Relaxed point defects in Te4GaMg2Na (I-42m)

Each is one defect in a periodic cell, named by the atoms that it adds and removes. Nearby atoms may have rearranged, and its site needn't be the most stable one. Unless it was free, the lattice is the bulk crystal's, which may come from another functional.

One Te vacancy (Ga6Mg12Na6Te23, charge +2), relaxed in r2SCAN+rVV10:
47
Lattice="-10.1405 3.3802 -5.8544 -3.3802 10.1405 5.8544 3.3802 10.1405 -5.8544" pbc="T T T"
Mg -6.709 9.927 -8.889
Mg -7.272 17.466 -8.297
Mg -2.886 13.006 -8.132
Te -8.636 15.29 -7.432
Te -5.035 11.555 -7.339
Te -8.443 8.498 -7.193
Ga -3.437 10.091 -5.852
Ga -9.974 10.21 -5.907
Na -6.764 13.523 -5.854
Ga -3.471 16.877 -5.822
Na -6.898 6.672 -5.139
Te -1.905 11.781 -4.554
Te -8.535 18.351 -4.563
Te 1.923 8.595 -4.354
Te -8.589 11.722 -4.297
Te -4.983 15.391 -4.333
Te -4.842 8.674 -4.209
Mg -0.068 10.221 -3.158
Mg -3.395 13.561 -2.951
Mg -10.079 13.67 -2.956
Mg -3.412 20.234 -2.977
Mg -3.291 6.797 -2.858
Mg -6.707 10.266 -2.884
Mg -6.854 16.887 -2.854
Te -8.221 8.231 -1.652
Te -1.501 1.52 -1.555
Te -5.319 5.309 -1.569
Te -1.353 8.316 -1.57
Te -11.905 11.939 -1.621
Te -1.482 15.053 -1.564
Te -5.267 18.749 -1.484
Te -5.249 12.124 -1.436
Te -8.435 15.185 -1.254
Ga -0.334 19.825 -0.482
Na -3.381 10.097 -0.176
Na -3.324 3.468 -0.097
Ga -0.029 13.453 -0.091
Na -10.009 10.154 -0.035
Na -3.391 16.862 -0.02
Ga -6.757 13.64 0.057
Te -1.533 5.339 1.313
Te -5.27 8.307 1.398
Te -1.555 11.97 1.392
Te -8.249 11.991 1.476
Te -5.203 15.058 1.597
Mg -3.418 6.761 2.768
Mg -3.25 13.557 2.913

One Te vacancy (Ga6Mg12Na6Te23, charge -2), relaxed in r2SCAN+rVV10:
47
Lattice="-10.1405 3.3802 -5.8544 -3.3802 10.1405 5.8544 3.3802 10.1405 -5.8544" pbc="T T T"
Mg -6.808 10.164 -8.805
Mg -3.91 14.088 -8.702
Mg -6.176 16.301 -8.74
Te -8.568 8.482 -7.37
Te -4.857 11.642 -7.42
Te -8.612 15.388 -7.432
Na -6.755 13.497 -6.016
Ga -3.428 10.091 -5.864
Ga -9.699 3.87 -5.753
Ga -10.089 9.956 -5.817
Na 0.048 13.395 -5.726
Na -7.117 6.396 -5.559
Te -4.988 8.509 -4.408
Te 2.038 8.793 -4.352
Te -8.534 11.605 -4.447
Te -4.945 15.36 -4.407
Te -8.616 18.473 -4.437
Te -1.936 11.543 -4.246
Mg -10.147 13.434 -3.039
Mg -6.799 16.922 -2.968
Mg -3.395 6.737 -2.894
Mg 0.044 10.006 -2.876
Mg -6.744 10.105 -2.901
Mg -3.453 13.511 -2.901
Te -12.015 12 -1.659
Te -1.598 1.56 -1.633
Te -1.503 15.043 -1.574
Te -8.406 15.103 -1.539
Te -5.237 18.774 -1.535
Te -1.515 8.176 -1.379
Te -8.264 8.294 -1.411
Te -5.319 12.014 -1.401
Te -5.169 5.218 -1.342
Na -10.158 10.277 -0.083
Ga 0.021 13.524 -0.063
Ga -6.901 13.604 0.015
Na -3.174 17.09 -0.042
Ga -6.688 6.821 0.07
Na -3.424 10.092 0.086
Te -5.236 15.185 1.333
Te -1.519 12.025 1.437
Te -1.233 4.936 1.601
Te -8.56 12.313 1.561
Te -5.268 8.284 1.669
Mg -3.185 6.633 2.814
Mg -6.92 10.352 2.831
Mg -3.503 13.536 2.826

One Te vacancy (Ga6Mg12Na6Te23, charge +1, atomic moments summing to 0.5 μB), relaxed in r2SCAN+rVV10:
47
Lattice="-10.1405 3.3802 -5.8544 -3.3802 10.1405 5.8544 3.3802 10.1405 -5.8544" pbc="T T T"
Mg -6.798 9.869 -8.911
Mg -7.38 17.571 -8.164
Mg -2.696 12.812 -7.882
Te -8.753 15.325 -7.478
Te -5.007 11.455 -7.423
Te -8.467 8.465 -7.14
Na -6.749 13.533 -6.114
Ga -3.465 10.008 -5.902
Ga -9.967 10.237 -5.888
Ga -3.459 16.884 -5.883
Na -6.916 6.567 -5.066
Te -1.931 11.787 -4.679
Te -8.555 18.325 -4.595
Te -8.516 11.8 -4.384
Te -5.005 15.361 -4.45
Te -4.844 8.641 -4.202
Te 2.054 8.705 -4.168
Mg -0.105 10.167 -3.221
Mg -3.394 13.587 -3.009
Mg -3.262 6.775 -2.85
Mg -6.707 10.298 -2.919
Mg -10.078 13.615 -2.913
Mg -6.817 16.872 -2.901
Te -5.373 5.297 -1.681
Te -8.236 8.263 -1.677
Te -1.511 15.087 -1.571
Te -1.408 8.35 -1.516
Te -11.828 11.951 -1.506
Te -5.224 12.142 -1.454
Te -5.215 18.735 -1.527
Te -1.511 1.55 -1.438
Te -8.397 15.198 -1.276
Ga -0.766 19.371 -0.837
Na -3.308 3.568 -0.104
Na -3.393 10.148 -0.079
Ga -0.112 13.444 -0.082
Na -9.968 10.166 0.077
Ga -6.718 13.678 0.065
Na -3.229 17.029 0.058
Te -1.541 5.398 1.356
Te -5.274 8.28 1.385
Te -8.196 12.031 1.51
Te -1.566 11.986 1.49
Te -5.12 15.127 1.538
Mg -3.356 6.881 2.867
Mg -6.677 10.162 2.905
Mg -3.333 13.53 2.997

One Te vacancy (Ga6Mg12Na6Te23, charge -1, atomic moments summing to 0.3 μB), relaxed in r2SCAN+rVV10:
47
Lattice="-10.1405 3.3802 -5.8544 -3.3802 10.1405 5.8544 3.3802 10.1405 -5.8544" pbc="T T T"
Mg -6.804 10.146 -8.783
Te -4.907 11.687 -7.353
Te -8.564 15.288 -7.384
Te -8.552 8.487 -7.245
Ga -3.392 10.137 -5.857
Ga -10.043 16.927 -5.92
Ga -10.114 10.014 -5.773
Na -6.751 13.489 -5.756
Na 0.053 13.501 -5.647
Ga -10.09 4.019 -5.452
Na -6.99 6.444 -5.415
Te -8.557 18.518 -4.456
Te -4.92 8.553 -4.397
Te 1.905 8.696 -4.345
Te -8.645 11.636 -4.296
Te -1.881 11.582 -4.261
Te -4.888 15.408 -4.343
Mg -9.94 6.15 -3.286
Mg -6.851 3.475 -2.986
Mg -3.368 6.717 -2.933
Mg -6.767 10.063 -2.931
Mg -10.203 13.54 -2.897
Mg -3.374 13.536 -2.918
Mg -6.785 16.963 -2.94
Mg -0.008 9.994 -2.848
Te -8.278 8.006 -1.713
Te -1.643 1.638 -1.588
Te -1.434 15.061 -1.568
Te -5.303 12.027 -1.524
Te -8.371 15.153 -1.478
Te -5.227 18.811 -1.527
Te -5.148 5.131 -1.446
Te -1.539 8.161 -1.38
Te -12.1 12.307 -1.318
Na -10.173 10.113 -0.46
Na -3.268 16.997 -0.092
Ga -6.704 6.723 -0.047
Na -3.378 10.193 -0.036
Ga -6.839 13.568 -0.044
Te -8.433 12.007 1.332
Te -1.481 12.061 1.42
Te -5.221 15.109 1.353
Te -5.244 8.306 1.467
Te -1.379 5.16 1.717
Mg -6.815 10.247 2.83
Mg -3.431 13.551 2.872
Mg -3.273 6.926 3.011

One Mg vacancy (Ga6Mg11Na6Te24, charge -2), relaxed in r2SCAN+rVV10:
47
Lattice="-10.1405 3.3802 -5.8544 -3.3802 10.1405 5.8544 3.3802 10.1405 -5.8544" pbc="T T T"
Ga -6.678 13.502 -11.562
Mg -6.778 10.065 -8.783
Te -8.721 15.622 -7.647
Te -4.868 11.567 -7.377
Te -8.622 8.614 -7.249
Na -6.742 13.765 -6.411
Ga -3.367 10.07 -5.87
Ga -10.131 10.226 -5.74
Na -6.992 6.735 -5.458
Na 0.303 13.529 -5.327
Te -8.462 11.873 -4.495
Te -4.965 15.41 -4.509
Te -8.653 18.417 -4.47
Te -1.894 11.623 -4.37
Te -4.865 8.593 -4.324
Te 1.819 8.556 -4.336
Te -8.776 4.818 -4.024
Mg -6.707 3.323 -2.961
Mg -3.419 13.592 -3.047
Mg -6.821 16.886 -3.001
Mg -6.768 10.184 -2.949
Mg -0.002 10.158 -2.875
Mg -10.099 13.554 -2.935
Mg -3.41 6.684 -2.84
Te -8.147 8.078 -1.812
Te -5.23 18.716 -1.551
Te -1.523 8.263 -1.489
Te -11.987 12.046 -1.484
Te -5.241 12.08 -1.534
Te -1.613 15.122 -1.54
Te -1.525 1.51 -1.359
Te -8.362 15.151 -1.377
Te -5.092 5.048 -1.323
Na -10.118 9.865 -0.436
Ga -6.709 6.789 -0.124
Na -3.394 10.172 -0.063
Ga -0.069 13.493 -0.127
Ga -6.812 13.518 -0.009
Na -3.464 16.883 0.057
Te -8.335 11.869 1.353
Te -5.231 8.309 1.46
Te -1.551 12.016 1.491
Te -5.269 14.974 1.548
Te -1.242 5.379 1.8
Mg -3.342 6.799 2.871
Mg -6.727 10.172 2.936
Mg -3.381 13.493 3.033

One Mg vacancy (Ga6Mg11Na6Te24, charge -1, atomic moments summing to 0.6 μB), relaxed in r2SCAN+rVV10:
47
Lattice="-10.1405 3.3802 -5.8544 -3.3802 10.1405 5.8544 3.3802 10.1405 -5.8544" pbc="T T T"
Ga -6.738 13.512 -11.566
Mg -6.769 10.063 -8.778
Mg -3.307 13.423 -8.775
Te -8.708 15.689 -7.723
Te -4.873 11.564 -7.358
Te -8.611 8.598 -7.248
Na -6.75 13.767 -6.429
Ga -3.362 10.061 -5.863
Ga -10.085 10.231 -5.76
Na -6.965 6.719 -5.487
Na 0.278 13.555 -5.334
Te -8.453 11.875 -4.493
Te -4.992 15.404 -4.5
Te -8.623 18.428 -4.47
Te -1.896 11.629 -4.375
Te -4.866 8.583 -4.325
Te 1.811 8.554 -4.32
Te -8.752 4.8 -4.038
Mg -3.444 13.572 -3.052
Mg -6.757 10.179 -2.961
Mg -6.823 16.89 -2.965
Mg -3.398 6.689 -2.851
Mg -0.011 10.159 -2.873
Mg -10.097 13.551 -2.927
Te -8.159 8.004 -1.885
Te -1.576 15.073 -1.567
Te -1.519 8.257 -1.473
Te -5.257 12.07 -1.529
Te -5.221 18.711 -1.53
Te -1.537 1.535 -1.358
Te -11.984 12.059 -1.443
Te -8.366 15.14 -1.373
Te -5.125 5.084 -1.333
Na -10.092 9.869 -0.437
Ga -6.745 6.789 -0.082
Na -3.395 10.177 -0.08
Ga -0.03 13.492 -0.087
Ga -6.813 13.519 -0.004
Na -3.437 16.856 0.044
Te -8.338 11.863 1.35
Te -5.253 8.329 1.455
Te -1.532 12.001 1.477
Te -5.266 14.971 1.545
Te -1.264 5.44 1.807
Mg -3.386 6.849 2.916
Mg -6.744 10.181 2.952
Mg -3.373 13.491 3.012

One Ga vacancy (Ga5Mg12Na6Te24, charge -3), relaxed in r2SCAN+rVV10:
47
Lattice="-10.1405 3.3802 -5.8544 -3.3802 10.1405 5.8544 3.3802 10.1405 -5.8544" pbc="T T T"
Mg -6.888 10.166 -8.769
Te -8.76 15.529 -7.456
Te -4.741 11.517 -7.448
Te -8.675 8.532 -7.346
Na -6.778 13.493 -6.587
Na -6.904 6.525 -5.827
Ga -3.365 10.019 -5.847
Ga -10.098 10.101 -5.823
Ga -3.38 16.841 -5.823
Na 0.191 13.256 -5.746
Te -8.401 11.69 -4.554
Te -5.04 15.227 -4.547
Te -4.952 8.493 -4.388
Te -8.604 18.548 -4.424
Te -1.903 11.544 -4.286
Te -8.668 4.779 -4.228
Te 1.914 8.775 -4.126
Mg -10.096 13.393 -3.071
Mg -6.751 16.927 -3.054
Mg -3.414 13.518 -2.956
Mg -6.725 3.522 -2.895
Mg -9.948 6.711 -2.9
Mg -6.684 10.152 -2.923
Mg -3.374 6.751 -2.835
Mg -0.064 9.982 -2.782
Te -12.057 12.178 -1.709
Te -8.258 15.038 -1.631
Te -1.563 15.129 -1.561
Te -5.185 18.702 -1.523
Te -8.23 8.351 -1.399
Te -5.137 11.947 -1.365
Te -5.093 5.16 -1.294
Te -1.678 8.308 -1.207
Na -10.297 10.334 -0.248
Ga -6.753 13.586 -0.054
Ga -0.032 13.643 -0.028
Na -3.142 17.132 0.1
Na -3.43 10.161 0.673
Te -8.375 12.097 1.358
Te -5.226 15.204 1.366
Te -1.413 5.162 1.533
Te -1.425 12.166 1.582
Te -5.411 8.17 1.672
Mg -3.221 6.809 2.903
Mg -6.839 10.332 2.9
Mg -3.585 13.513 2.911
Te -4.881 11.578 4.234

One Ga vacancy (Ga5Mg12Na6Te24, charge -2, atomic moments summing to 0.5 μB), relaxed in r2SCAN+rVV10:
47
Lattice="-10.1405 3.3802 -5.8544 -3.3802 10.1405 5.8544 3.3802 10.1405 -5.8544" pbc="T T T"
Mg -6.824 10.159 -8.742
Te -4.75 11.519 -7.385
Te -8.753 15.544 -7.434
Te -8.652 8.556 -7.33
Na -6.817 13.48 -6.486
Ga -3.411 16.817 -5.86
Na -6.942 6.53 -5.778
Ga -3.338 10.011 -5.828
Ga -10.106 10.121 -5.824
Na 0.229 13.236 -5.8
Te -8.464 11.693 -4.479
Te -5.046 15.236 -4.53
Te -4.944 8.498 -4.386
Te -8.572 18.573 -4.433
Te -1.872 11.569 -4.305
Te -8.737 4.717 -4.221
Te 1.985 8.806 -4.105
Mg -10.111 13.477 -3.05
Mg -3.404 13.53 -2.965
Mg -6.755 16.922 -3.031
Mg -6.749 3.459 -2.889
Mg -9.999 6.711 -2.907
Mg -6.677 10.152 -2.921
Mg -3.387 6.747 -2.837
Mg -0.041 10.036 -2.794
Te -12.167 12.254 -1.734
Te -8.274 15.058 -1.567
Te -1.587 15.161 -1.533
Te -5.165 18.677 -1.492
Te -8.246 8.331 -1.447
Te -5.142 11.966 -1.386
Te -5.126 5.139 -1.339
Te -1.642 8.309 -1.269
Na -10.303 10.368 -0.289
Ga -6.747 13.571 -0.037
Ga -0.016 13.689 -0.034
Na -3.154 17.119 0.195
Na -3.4 10.171 0.539
Te -8.352 12.062 1.386
Te -5.228 15.15 1.43
Te -1.446 5.191 1.526
Te -1.417 12.179 1.538
Te -5.391 8.18 1.561
Mg -3.306 6.808 2.872
Mg -6.821 10.237 2.877
Mg -3.503 13.507 2.907
Te -4.768 11.465 4.193

One interstitial Te atom (Ga6Mg12Na6Te25, charge -2), loosely relaxed in r2SCAN+rVV10:
49
Lattice="-10.1405 3.3802 -5.8544 -3.3802 10.1405 5.8544 3.3802 10.1405 -5.8544" pbc="T T T"
Mg -7.038 9.989 -9.178
Mg -6.825 16.938 -8.665
Mg -3.445 13.459 -8.601
Te -5.026 11.432 -7.509
Te -8.611 15.372 -7.198
Te -8.409 8.62 -7.113
Na -6.688 13.433 -6.05
Ga -3.542 9.97 -5.912
Ga -9.899 10.258 -5.799
Ga 3.264 10.322 -5.781
Ga -3.429 16.892 -5.716
Na -6.775 20.275 -5.738
Na -6.724 6.666 -5.605
Na 0.086 13.613 -5.62
Te -2.015 11.575 -4.614
Te 1.65 8.882 -4.399
Te -5.007 15.309 -4.308
Te -8.438 18.322 -4.29
Te -8.646 4.908 -4.176
Te -4.961 8.604 -4.19
Te -8.447 11.785 -4.24
Mg -3.482 13.322 -3.046
Mg -0.107 10.358 -2.91
Mg -6.728 10.193 -2.751
Mg -10.163 13.405 -2.758
Te -1.02 14.461 -2.769
Mg -6.779 16.837 -2.776
Mg -3.407 6.832 -2.694
Mg -3.415 20.398 -2.632
Na -3.177 16.515 -1.884
Te -1.415 1.774 -1.551
Te -8.282 8.299 -1.378
Te -1.422 8.348 -1.395
Te -5.276 5.237 -1.327
Te -12.085 11.996 -1.28
Te -5.21 12.028 -1.255
Te -8.329 14.987 -1.349
Te -5.206 18.63 -1.338
Ga -0.101 13.626 0.07
Na -3.348 10.102 0.183
Ga -6.811 13.566 0.228
Te -1.891 15.462 0.564
Te -1.304 5.427 1.512
Te -1.414 11.842 1.623
Te -8.341 11.974 1.641
Te -5.414 15.188 1.634
Te -5.346 8.337 1.677
Mg -3.104 13.864 2.671
Mg -3.295 6.819 2.911

One interstitial Te atom (Ga6Mg12Na6Te25, charge -1, atomic moments summing to 0.6 μB), relaxed in r2SCAN+rVV10:
49
Lattice="-10.1405 3.3802 -5.8544 -3.3802 10.1405 5.8544 3.3802 10.1405 -5.8544" pbc="T T T"
Mg -6.997 10.053 -9.304
Mg -6.841 16.965 -8.658
Mg -3.458 13.568 -8.64
Te -5.052 11.529 -7.565
Te -8.557 8.746 -7.378
Te -8.697 15.373 -7.241
Na -6.873 6.71 -5.99
Na -6.728 13.486 -5.989
Ga -3.612 10.073 -5.921
Ga -10.001 10.269 -5.89
Ga 3.29 10.277 -5.8
Na 0.027 13.558 -5.709
Ga -3.415 16.96 -5.726
Na -6.723 20.179 -5.481
Ga -9.961 16.65 -5.307
Te 1.59 8.791 -4.536
Te -2.076 11.619 -4.527
Te -5.056 8.547 -4.358
Te -8.673 4.972 -4.252
Te -8.486 11.711 -4.305
Te -5.016 15.404 -4.314
Te -8.386 18.235 -3.977
Mg -0.16 10.255 -2.951
Mg -3.536 13.438 -3.034
Mg -3.437 6.842 -2.824
Mg -6.733 10.142 -2.814
Te -1.11 14.694 -2.741
Mg -3.429 20.421 -2.653
Mg -10.064 13.159 -2.554
Mg -6.649 16.776 -2.534
Na -3.061 16.792 -1.74
Te -1.407 1.73 -1.562
Te -8.322 8.335 -1.37
Te -1.557 8.39 -1.388
Te -5.272 5.291 -1.342
Te -5.205 11.999 -1.309
Te -8.283 14.899 -1.307
Te -5.195 18.747 -1.258
Te -12.065 11.828 -1.14
Na -3.292 10.266 0.231
Ga -6.718 13.543 0.237
Te -1.686 15.078 0.346
Te -1.35 5.364 1.425
Te -5.288 15.259 1.517
Te -5.335 8.45 1.617
Te -8.302 12.057 1.691
Te -1.341 11.694 1.985
Mg -3.233 6.959 2.749
Mg -3.203 13.745 2.652

One interstitial Ga atom (Ga7Mg12Na6Te24, charge +3), loosely relaxed in r2SCAN+rVV10:
49
Lattice="-10.1405 3.3802 -5.8544 -3.3802 10.1405 5.8544 3.3802 10.1405 -5.8544" pbc="T T T"
Mg -3.402 13.534 -8.776
Mg -6.613 10.177 -8.722
Mg -6.82 16.906 -8.622
Te -8.672 8.627 -7.373
Te -4.915 11.761 -7.26
Te -8.55 15.305 -7.147
Ga -3.377 10.174 -5.872
Na -0.125 13.492 -5.857
Ga -10.157 16.853 -5.797
Na -6.835 6.615 -5.649
Ga -10.151 10.059 -5.618
Na -6.657 13.561 -5.584
Na -6.619 20.307 -5.575
Te 1.708 8.427 -4.371
Te -4.933 8.622 -4.445
Te -8.68 18.441 -4.371
Te -8.79 4.81 -4.266
Te -1.851 11.582 -4.307
Te -8.633 11.658 -4.326
Te -4.807 15.516 -4.252
Ga 0.021 6.715 -3.261
Mg -3.555 6.748 -2.951
Mg -3.305 13.549 -3.015
Mg -6.791 16.987 -2.987
Mg -6.77 10.094 -2.937
Mg 0.098 10.258 -2.877
Mg -10.188 13.499 -2.904
Mg 0.018 16.871 -2.925
Te -5.24 12.071 -1.642
Te -5.297 18.91 -1.637
Te -5.302 5.248 -1.477
Te -1.433 8.148 -1.533
Te -1.429 14.939 -1.536
Te -8.351 15.16 -1.548
Te -1.609 1.465 -1.415
Te -8.299 8.327 -1.449
Te -11.919 11.865 -1.406
Na -3.478 16.824 -0.689
Ga -6.894 13.475 -0.301
Na -3.378 10.228 -0.242
Ga -13.385 13.568 -0.201
Ga -6.739 6.84 0.014
Te -5.08 8.326 1.401
Te -1.581 5.119 1.508
Te -1.579 11.915 1.472
Te -8.112 12.181 1.54
Te -5.093 15.163 1.508
Mg -6.676 10.103 2.8
Mg -3.425 13.322 2.94

Te in place of one Na atom (Ga6Mg12Na5Te25, charge +1), relaxed in r2SCAN+rVV10:
48
Lattice="-10.1405 3.3802 -5.8544 -3.3802 10.1405 5.8544 3.3802 10.1405 -5.8544" pbc="T T T"
Mg -6.834 10.199 -8.798
Te -8.603 8.606 -7.344
Te -4.83 11.576 -7.34
Te -8.705 15.448 -7.345
Te -7.334 12.946 -6.282
Na -6.768 6.733 -5.856
Ga -3.299 10.072 -5.754
Na -0.031 13.479 -5.843
Na -6.769 20.262 -5.8
Te -4.941 15.384 -4.561
Te 1.861 8.588 -4.525
Te -4.909 8.583 -4.372
Te -8.617 4.884 -4.341
Te -8.755 11.53 -4.299
Te -1.853 11.632 -4.281
Te -8.653 18.44 -4.306
Mg 0.075 10.052 -2.963
Mg -3.451 13.594 -3.024
Mg -6.711 16.863 -3.008
Mg -6.725 3.477 -2.87
Mg -3.368 6.748 -2.932
Mg -10.042 6.767 -2.882
Mg -6.628 10.142 -2.865
Mg -10.155 13.667 -2.881
Te -1.506 15.029 -1.571
Te -5.258 18.792 -1.557
Te -1.492 1.562 -1.486
Te -1.508 8.272 -1.497
Te -8.241 8.354 -1.481
Te -11.922 12.011 -1.513
Te -5.229 12.069 -1.484
Te -8.246 15.084 -1.491
Te -5.192 5.288 -1.434
Ga -0.116 6.619 -0.067
Na -3.382 10.154 -0.074
Ga -13.48 13.534 -0.055
Na -3.412 16.877 -0.132
Ga -6.718 6.827 0.042
Ga -6.784 13.536 0.026
Ga -0.075 13.61 0.082
Te -1.545 5.177 1.55
Te -5.206 8.353 1.515
Te -8.312 12.032 1.523
Te -1.572 12.005 1.461
Te -5.23 15.072 1.464
Mg -3.369 6.81 2.926
Mg -6.739 10.198 2.938
Mg -3.4 13.552 2.905

Te in place of one Na atom (Ga6Mg12Na5Te25, charge +3), relaxed in r2SCAN+rVV10:
48
Lattice="-10.1405 3.3802 -5.8544 -3.3802 10.1405 5.8544 3.3802 10.1405 -5.8544" pbc="T T T"
Mg -6.841 10.188 -8.887
Te -8.582 8.624 -7.413
Te -4.863 11.647 -7.318
Te -8.633 15.404 -7.335
Na -6.767 6.75 -5.892
Te -6.766 13.495 -5.895
Ga -3.354 10.056 -5.674
Ga -10.207 16.921 -5.703
Te 1.785 8.599 -4.502
Te -8.621 4.884 -4.397
Te -8.611 11.662 -4.382
Te -1.812 11.683 -4.404
Te -4.899 15.335 -4.385
Te -8.62 18.466 -4.382
Te -4.945 8.571 -4.323
Mg -6.708 3.482 -2.966
Mg -10.03 6.764 -2.985
Mg -3.302 6.757 -2.965
Mg -0.044 10.05 -2.985
Mg -10.18 13.613 -2.88
Mg -6.871 16.915 -2.905
Mg -6.667 10.149 -2.85
Mg -3.391 13.322 -2.839
Te -1.351 14.847 -1.672
Te -5.391 18.873 -1.578
Te -1.522 1.58 -1.521
Te -5.129 5.216 -1.464
Te -8.279 8.305 -1.486
Te -12.005 12.021 -1.512
Te -8.265 15.027 -1.492
Te -1.613 8.377 -1.41
Te -5.204 11.915 -1.32
Na -3.305 16.901 -0.412
Ga -0.013 6.753 -0.211
Ga -6.701 6.768 -0.147
Na -10.147 10.162 -0.027
Ga -6.732 13.563 0.032
Na -3.239 3.46 0.118
Na -3.586 9.929 0.374
Te -8.321 12.05 1.448
Te -5.146 15.155 1.357
Te -1.344 5.375 1.55
Te -1.587 11.962 1.474
Te -5.552 8.033 1.822
Mg -3.311 6.766 2.929
Mg -3.414 13.573 2.857
Mg -6.848 10.292 2.975
Ga -3.41 10.165 5.805

Te in place of one Na atom (Ga6Mg12Na5Te25, charge -1), loosely relaxed in r2SCAN+rVV10:
48
Lattice="-10.1405 3.3802 -5.8544 -3.3802 10.1405 5.8544 3.3802 10.1405 -5.8544" pbc="T T T"
Mg -3.381 13.49 -8.802
Mg -6.701 10.295 -8.687
Mg -6.601 16.507 -8.688
Te -8.618 8.722 -7.37
Te -4.982 11.865 -7.152
Te -7.487 14.246 -7.12
Na -6.658 6.84 -6.131
Ga -3.434 10.196 -5.834
Ga -3.345 16.761 -5.794
Ga -10.08 10.156 -5.73
Na 0.013 13.482 -5.672
Te -8.421 4.878 -4.642
Te 1.933 8.471 -4.597
Te -4.9 8.565 -4.368
Te -8.439 11.652 -4.366
Te -4.857 15.188 -4.394
Te -1.793 11.468 -4.264
Te -8.589 18.491 -4.214
Mg -6.663 16.777 -3.021
Mg -6.747 10.052 -2.863
Mg -3.339 13.408 -2.881
Mg -9.956 13.46 -2.94
Mg 0.024 16.754 -2.914
Mg -3.353 6.781 -2.849
Mg 0.355 9.974 -2.805
Te 0.714 12.767 -1.821
Te -11.954 11.968 -1.656
Te -5.372 18.845 -1.62
Te -1.572 1.487 -1.457
Te -5.164 5.156 -1.467
Te -8.247 8.109 -1.468
Te -8.151 14.994 -1.478
Te -1.442 8.296 -1.416
Te -5.174 11.884 -1.38
Te -1.788 15.235 -1.347
Na -10.155 10.05 -0.15
Ga -13.444 13.468 -0.113
Ga -6.714 13.445 0.05
Na -3.707 17.064 0.059
Na -3.254 10.127 0.164
Ga -0.278 13.835 0.321
Te -5.187 8.19 1.498
Te -8.307 11.911 1.45
Te -1.34 5.144 1.597
Te -5.249 14.997 1.58
Te -1.495 12.036 1.733
Mg -6.731 10.081 2.884
Mg -3.411 13.542 3.086

Te in place of one Na atom (Ga6Mg12Na5Te25, charge +2, atomic moments summing to 0.6 μB), relaxed in r2SCAN+rVV10:
48
Lattice="-10.1405 3.3802 -5.8544 -3.3802 10.1405 5.8544 3.3802 10.1405 -5.8544" pbc="T T T"
Mg -6.806 10.146 -8.822
Te -8.585 8.577 -7.374
Te -4.818 11.555 -7.312
Te -8.711 15.473 -7.332
Te -7.038 13.233 -6.125
Na -6.781 6.714 -5.82
Na 0.041 13.542 -5.789
Na -6.759 20.291 -5.821
Ga -3.288 10.019 -5.738
Te -4.948 15.373 -4.493
Te -4.908 8.564 -4.352
Te 1.859 8.596 -4.433
Te -8.665 11.62 -4.387
Te -1.833 11.649 -4.354
Te -8.649 18.45 -4.38
Te -8.632 4.867 -4.315
Mg 0.019 10.089 -2.976
Mg -3.433 13.477 -2.977
Mg -6.827 16.881 -2.972
Mg -6.716 3.441 -2.903
Mg -3.352 6.729 -2.934
Mg -10.073 6.781 -2.938
Mg -6.637 10.14 -2.885
Mg -10.188 13.654 -2.896
Te -1.5 15.006 -1.628
Te -5.285 18.764 -1.577
Te -1.516 1.541 -1.462
Te -8.277 8.347 -1.517
Te -1.537 8.313 -1.496
Te -11.952 12.014 -1.505
Te -8.282 15.056 -1.485
Te -5.187 5.242 -1.446
Te -5.233 12.022 -1.449
Ga -0.051 6.68 -0.165
Ga -6.741 6.806 -0.083
Na -3.365 16.896 -0.14
Na -3.467 10.07 0.043
Ga -13.5 13.524 -0.021
Ga -6.773 13.546 0.024
Ga -0.127 13.61 0.078
Te -1.601 11.992 1.447
Te -5.21 15.08 1.444
Te -1.454 5.297 1.528
Te -8.302 12.028 1.502
Te -5.337 8.243 1.575
Mg -3.355 6.814 2.915
Mg -3.426 13.525 2.906
Mg -6.774 10.212 2.955

Te in place of one Mg atom (Ga6Mg11Na6Te25, charge +2), relaxed in r2SCAN+rVV10:
48
Lattice="-10.1405 3.3802 -5.8544 -3.3802 10.1405 5.8544 3.3802 10.1405 -5.8544" pbc="T T T"
Mg -6.743 10.145 -8.779
Mg -3.305 13.451 -8.69
Te -8.6 8.597 -7.374
Te -4.9 11.647 -7.335
Te -8.69 15.293 -7.192
Na -6.672 6.824 -5.929
Ga -3.371 10.128 -5.856
Ga -10.044 10.193 -5.948
Na -0.052 13.454 -5.924
Na -6.703 13.442 -5.788
Ga -3.324 16.79 -5.761
Na -6.814 20.333 -5.769
Te -8.506 4.825 -4.499
Te -4.885 8.616 -4.36
Te 1.864 8.615 -4.359
Te -1.875 11.677 -4.37
Te -8.64 11.656 -4.338
Te -4.924 15.355 -4.334
Te -8.594 18.427 -4.331
Mg -3.356 6.76 -2.956
Mg -0.061 10.097 -3.021
Mg -6.694 10.198 -3.004
Te -10.143 6.757 -2.949
Mg -3.399 13.495 -2.905
Mg -10.137 13.562 -2.94
Mg -6.75 16.899 -2.878
Mg -0.061 16.996 -2.857
Mg -3.415 20.281 -2.919
Te -1.52 1.53 -1.528
Te -5.224 5.256 -1.504
Te -1.524 8.283 -1.486
Te -11.963 12.025 -1.483
Te -5.249 11.993 -1.466
Te -8.28 15.027 -1.49
Te -1.513 15.051 -1.522
Te -5.225 18.753 -1.466
Te -8.215 8.346 -1.35
Ga -0.085 20.233 -0.074
Na -3.385 10.142 -0.034
Ga -6.762 13.524 0.003
Na -3.381 16.884 0.003
Ga -0.054 13.63 0.074
Te -1.632 5.354 1.337
Te -1.527 11.99 1.446
Te -5.255 8.316 1.466
Te -8.279 11.996 1.479
Te -5.24 15.037 1.481
Mg -3.383 13.522 2.881
